Crystal record: Sr6AgPt (P-3)

This crystal was modelled from Sr3Pt (R-3c; itself a constructed crystal) by replacing 50% of the Pt by Ag in an ordered pattern, then rearranging the Ag and Pt atoms into a pattern of space group P-3.

Method
r2SCAN: meta-GGA DFT (VASP), gave the structure
PBEsol: plane-wave DFT (VASP), relaxed for itself
PET-OMat-S: machine-learned potential, relaxed for itself

Computing times, on virtual CPUs of a shared AMD EPYC server
Method | k-points | One run
r2SCAN (VASP) | 5×5×2 | not given
r2SCAN (GPAW) | 5×5×2 | 95 min on 8 CPUs
PBEsol (VASP) | 5×5×2 | not given
v2-sregTM (VASP) | 5×5×2 | not given
PET-OMat-S | n/a | under 1 s on 1 CPU
One run is the wall time to compute the 24-atom cell from scratch, at fixed geometry with those k-points, plus any analysis of its bands, orbitals and charges, which differs between methods.

The density of states is a broadened average over interpolated bands, and can be 20% or more from the value at the Fermi level itself. The k-mesh alone can make changes of about 3% in the density of states, so its trend here is hardly resolved.

Structure
data_Sr6AgPt
_symmetry_space_group_name_H-M 'P-3'
_symmetry_Int_Tables_number 147
_cell_length_a 7.583
_cell_length_b 7.583
_cell_length_c 21.792
_cell_angle_alpha 90
_cell_angle_beta 90
_cell_angle_gamma 120
loop_
_atom_site_label
_atom_site_fract_x
_atom_site_fract_y
_atom_site_fract_z
Sr1 0.0003 0.6646 0.0855
Sr2 0.0161 0.3479 0.2576
Sr3 0.332 0.0147 0.5808
Ag1 0.6667 0.3333 0.1731
Pt1 0 0 0.5
Pt2 0.3333 0.6667 0.3389
Ag2 0 0 0

Stability
At 0 K, PET-OMat-S finds no imaginary vibration at the zone centre. In r2SCAN another ordering, of space group R-3, lies 9 meV/atom lower.

Properties
Property | r2SCAN | PBEsol | PET-OMat-S
Formation energy (eV/atom) | −0.341 | −0.286 | −0.335
Volume per atom (Å³) | 45.22 | 42.82 | 45.12
Bulk modulus (GPa) | n/a | n/a | 17
Density of states within 0.4 eV of E_F (states/eV per atom) | 0.76 | 0.77 | n/a

It has no band gap in r2SCAN.